Relaxed point defects in MgTa2N4 (Cmcm)

Each is one defect in a periodic cell, named by the atoms that it adds and removes. Nearby atoms may have rearranged, and its site needn't be the most stable one. Unless it was free, the lattice is the bulk crystal's, which may come from another functional.

Zr in place of one Ta atom (Mg14N56Ta27Zr, charge -1), loosely relaxed in r2SCAN:
98
Lattice="0 -9.8923 0 0 0 10.4178 -10.5587 -4.9461 0" pbc="T T T"
Ta -7.55 -11.223 0.844
Ta -4.517 -11.191 0.834
Ta -9.046 -6.253 0.838
Ta -3.022 -6.27 0.84
Ta -6.032 -6.246 0.834
Ta -1.511 -1.307 0.84
Zr -10.551 -11.187 0.856
N -8.971 -12.566 1.199
N -6.01 -12.507 1.184
N -7.543 -7.554 1.194
N -4.552 -7.567 1.185
N -1.592 -7.61 1.193
N -3.016 -2.609 1.191
N 0 -2.607 1.187
N -7.538 -10.305 2.603
N -4.524 -10.298 2.599
N -1.509 -10.308 2.602
Mg -9.043 -8.764 2.605
Mg -6.038 -8.776 2.585
Mg -3.019 -8.773 2.576
Mg -0.003 -8.79 2.598
N -9.051 -5.363 2.602
N -6.035 -5.353 2.6
N -3.023 -5.358 2.603
Mg -7.546 -3.829 2.589
Mg -4.531 -3.828 2.582
Mg -1.523 -3.818 2.604
N 0 -5.27 2.7
N -9.051 -12.496 4.018
N -6.036 -12.498 4.008
N -7.546 -7.55 4.011
N -4.529 -7.554 4.009
N -1.511 -7.548 4.017
N -3.017 -2.605 4.008
N -0.002 -2.597 4.027
Ta -10.555 -11.178 4.352
Ta -7.547 -11.197 4.363
Ta -4.526 -11.195 4.36
Ta -3.012 -6.254 4.361
Ta -9.051 -6.244 4.371
Ta -6.03 -6.249 4.361
Ta -1.505 -1.298 4.37
N -9.041 -9.89 5.236
N -6.032 -9.895 5.204
N -3.017 -9.894 5.206
N 0 -9.886 5.208
N -1.518 -4.954 5.235
N -7.542 -4.949 5.203
N -4.528 -4.944 5.206
Ta -7.539 -8.594 6.049
Ta -4.529 -8.592 6.047
Ta -6.039 -3.645 6.048
Ta -3.009 -3.648 6.047
Ta -9.053 -13.532 6.062
Ta -1.505 -8.588 6.063
Ta -0.005 -3.641 6.057
N -10.555 -12.243 6.429
N -7.537 -12.234 6.405
N -9.045 -7.291 6.406
N -6.028 -7.285 6.4
N -3.019 -7.291 6.405
N -4.524 -2.345 6.396
N -1.509 -2.338 6.406
Mg -9.046 -11.007 7.831
Mg -6.029 -11.017 7.814
Mg -3.018 -11.012 7.821
N -7.532 -9.488 7.809
N -4.528 -9.489 7.805
N -1.515 -9.494 7.811
Mg -10.556 -6.054 7.824
Mg -7.535 -6.066 7.825
Mg -4.523 -6.069 7.815
Mg -1.508 -6.062 7.806
N -9.042 -4.548 7.811
N -6.03 -4.542 7.805
N -3.023 -4.541 7.808
N -0.001 -4.54 7.819
N -10.555 -12.259 9.202
N -7.536 -12.228 9.212
N -9.05 -7.282 9.214
N -6.027 -7.279 9.212
N -3.021 -7.28 9.21
N -4.53 -2.332 9.211
N -1.509 -2.336 9.212
Ta -9.051 -13.532 9.585
Ta -7.552 -8.596 9.568
Ta -4.537 -8.585 9.564
Ta -1.515 -8.575 9.579
Ta -3.016 -3.651 9.569
Ta -6.03 -3.638 9.564
Ta -0.005 -3.63 9.571
N -9 -9.867 10.399
N -6.019 -9.89 10.41
N -3.014 -9.901 10.404
N -7.538 -4.961 10.401
N -4.542 -4.939 10.408
N -1.556 -4.923 10.404
N -0.002 -0.01 10.413

Zr in place of one Ta atom (Mg14N56Ta27Zr, charge +1), loosely relaxed in r2SCAN:
98
Lattice="0 -9.8923 0 0 0 10.4178 -10.5587 -4.9461 0" pbc="T T T"
N -7.575 -4.939 0.009
N -1.202 -7.556 0.679
Ta -3.039 -6.241 0.68
Ta -7.519 -11.231 0.848
Ta -9.077 -6.296 0.849
Ta -4.521 -11.191 0.85
Ta -6.047 -6.273 0.85
Ta -1.497 -1.332 0.905
Zr -10.458 -10.923 1.01
N -6.005 -12.533 1.178
N -7.526 -7.563 1.202
N -4.491 -7.55 1.156
N -3.025 -2.628 1.187
N -0.011 -2.636 1.22
N -8.956 -12.526 1.269
Mg -10.508 -13.713 2.531
N -2.942 -5.439 2.512
Mg -4.499 -3.864 2.526
N -7.545 -10.297 2.616
N -4.544 -10.327 2.611
N -1.498 -10.275 2.616
Mg -6.028 -8.795 2.568
N -9.037 -5.368 2.6
N -6.02 -5.354 2.59
Mg -7.521 -3.824 2.576
Mg -1.543 -3.797 2.683
N -10.54 -10.106 2.846
Mg -8.993 -8.705 2.757
Mg -3.073 -8.887 2.957
N -6.047 -12.515 4.012
N -4.528 -7.552 3.987
N -1.492 -7.568 3.958
N -7.547 -7.541 4.026
N -3 -2.614 3.989
N -9.056 -12.477 4.058
N -10.546 -7.527 4.054
Ta -3.008 -6.225 4.316
Ta -10.543 -11.199 4.413
Ta -7.532 -11.185 4.362
Ta -4.537 -11.25 4.372
Ta -6.02 -6.259 4.354
Ta -9.049 -6.185 4.381
Ta -1.498 -1.306 4.39
N -3.016 -9.872 5.147
N -10.529 -14.811 5.209
N -6.026 -9.889 5.201
N -4.507 -4.952 5.164
N -1.548 -4.955 5.227
N -7.552 -4.935 5.24
N -9.029 -9.91 5.305
Ta -4.535 -8.606 6.043
Ta -7.529 -8.542 6.039
Ta -1.512 -8.537 6.012
Ta -3.012 -3.698 6.038
Ta -0.005 -3.599 6.037
Ta -9.051 -13.558 6.112
Ta -6.042 -3.636 6.056
N -7.527 -12.232 6.425
N -9.053 -7.268 6.43
N -6.009 -7.268 6.391
N -3.011 -7.294 6.37
N -4.52 -2.343 6.38
N -1.522 -2.34 6.388
N -0.009 -7.269 6.5
Mg -8.986 -10.881 7.438
Mg -3.058 -11.055 7.653
N -1.521 -9.585 7.694
Mg -6.034 -11.004 7.826
N -7.505 -9.457 7.796
N -4.53 -9.495 7.787
Mg -10.528 -6.063 7.831
Mg -4.54 -6.077 7.797
N -0.008 -4.565 7.791
N -6.038 -4.543 7.812
N -3.041 -4.54 7.804
Mg -1.549 -6.071 7.896
Mg -7.56 -6.031 7.885
N -9.099 -4.471 7.893
N -3.046 -7.345 9.149
N -7.584 -12.251 9.244
N -9.046 -7.281 9.216
N -6.038 -7.259 9.218
N -4.55 -2.329 9.199
N -1.499 -2.33 9.186
Ta -1.676 -8.847 9.465
Ta -3.004 -3.598 9.548
Ta -0.031 -3.639 9.503
Ta -7.579 -8.608 9.562
Ta -4.61 -8.576 9.555
Ta -6.034 -3.619 9.556
Ta -9.052 -13.539 9.733
N -0.322 -7.385 9.765
N -8.97 -9.856 10.394
N -6.015 -9.896 10.413
N -3.046 -9.939 10.407
N -4.495 -4.975 10.389
N -1.535 -4.876 10.361
N -0.02 -0.108 10.402

One Ta vacancy (Mg16N64Ta31), relaxed in r2SCAN:
111
Lattice="-6.0335 9.8923 0 -6.0335 -9.8923 0 6.0335 0 10.4178" pbc="T T T"
N -7.645 -4.884 0.002
N -12.018 0.031 0.025
N -9.072 -0.01 0.028
N -6.045 0.004 0.032
N -3.06 -0.028 0.016
N -7.539 5.009 0.045
Ta -8.88 3.859 0.704
Ta -7.622 -1.283 0.814
Ta -4.6 -1.316 0.84
Ta -1.577 -1.308 0.845
Ta -5.869 3.643 0.844
Ta -2.793 3.585 0.833
Ta -10.607 -1.26 0.91
N -6.055 -2.674 1.212
N -9.091 -2.604 1.22
N -3.038 -2.609 1.192
N -1.595 2.175 1.234
N -4.509 2.31 1.207
N -7.542 2.383 1.167
N -6.061 7.293 1.192
N -5.658 -6.32 1.857
N -6.056 -5.395 2.324
Mg -7.615 -3.681 2.528
Mg -3.09 1.082 2.496
N -3.071 -5.354 2.577
Mg -1.43 -3.84 2.575
N -7.56 -0.463 2.622
N -1.574 -0.462 2.623
N -4.573 -0.444 2.621
Mg -6.1 1.102 2.562
N -5.973 4.527 2.611
N -2.883 4.529 2.613
Mg -4.466 6.035 2.614
Mg -4.364 -3.65 2.672
N -4.579 9.526 2.651
Mg -0.163 1.085 2.828
Mg -9.02 0.974 3.065
N -4.532 -7.572 3.997
N -6.041 -2.645 4.006
N -3.048 -2.629 4.031
N -0.026 -2.638 4.003
N -7.532 2.346 3.981
N -4.479 2.323 4.042
N -3.039 7.259 4.017
N -1.447 2.338 4.064
Ta -2.974 -6.234 4.329
Ta -7.567 -1.358 4.394
Ta -1.565 -1.36 4.374
Ta 1.425 -1.359 4.4
Ta -4.579 -1.263 4.41
Ta -5.995 3.645 4.37
Ta -2.928 3.653 4.354
Ta 0.051 3.447 4.804
N -4.552 -4.961 5.159
N -1.516 -4.98 5.211
N -9.051 0.007 5.18
N -6.037 -0.026 5.227
N -2.999 -0.026 5.247
N -0.01 -0.032 5.214
N -4.515 4.946 5.182
N -1.476 4.894 5.245
Ta -4.476 1.42 5.988
Ta -3.063 -3.668 6.06
Ta -0.045 -3.693 6.12
Ta -6.074 -3.643 6.065
Ta -1.511 1.126 6.128
Ta -7.482 1.247 6.122
Ta 1.623 1.213 6.126
Ta -3.085 6.238 6.052
N -3 -7.325 6.402
N -4.546 -2.355 6.401
N -1.539 -2.383 6.407
N 1.475 -2.359 6.391
N -6.021 2.603 6.384
N -2.953 2.572 6.439
N -1.524 7.554 6.381
N 0.032 2.577 6.495
Mg -6.03 -1.121 7.735
N -4.478 0.335 7.734
Mg -1.546 3.842 7.703
N -1.479 -9.465 7.846
Mg -1.558 -6.088 7.779
N -3.059 -4.537 7.813
Mg -2.97 -1.172 7.804
N -3.021 5.37 7.796
N -0.042 5.38 7.831
N -0.041 -4.552 7.863
Mg 3.077 -1.072 7.914
N -1.485 0.399 7.894
N 1.526 0.387 7.861
Mg 0.007 -1.173 8.064
Mg 1.474 3.875 8.105
Mg -4.539 3.883 8.217
N 0.096 -7.383 9.163
N -4.553 -2.304 9.23
N 1.46 -2.321 9.241
N -1.515 7.624 9.226
N -1.521 -2.348 9.264
N 0.021 2.624 9.251
N 3.049 2.632 9.266
Ta -4.488 1.139 9.417
N -3.083 2.604 9.368
Ta 2.941 -3.534 9.517
Ta -3.031 -3.618 9.578
Ta 1.615 1.281 9.642
Ta 0.001 6.329 9.581
Ta -0.051 -3.836 9.746
Ta -1.443 1.383 9.705
Ta 4.69 1.401 9.715
N 1.629 -4.921 10.306
N 1.461 4.961 10.385
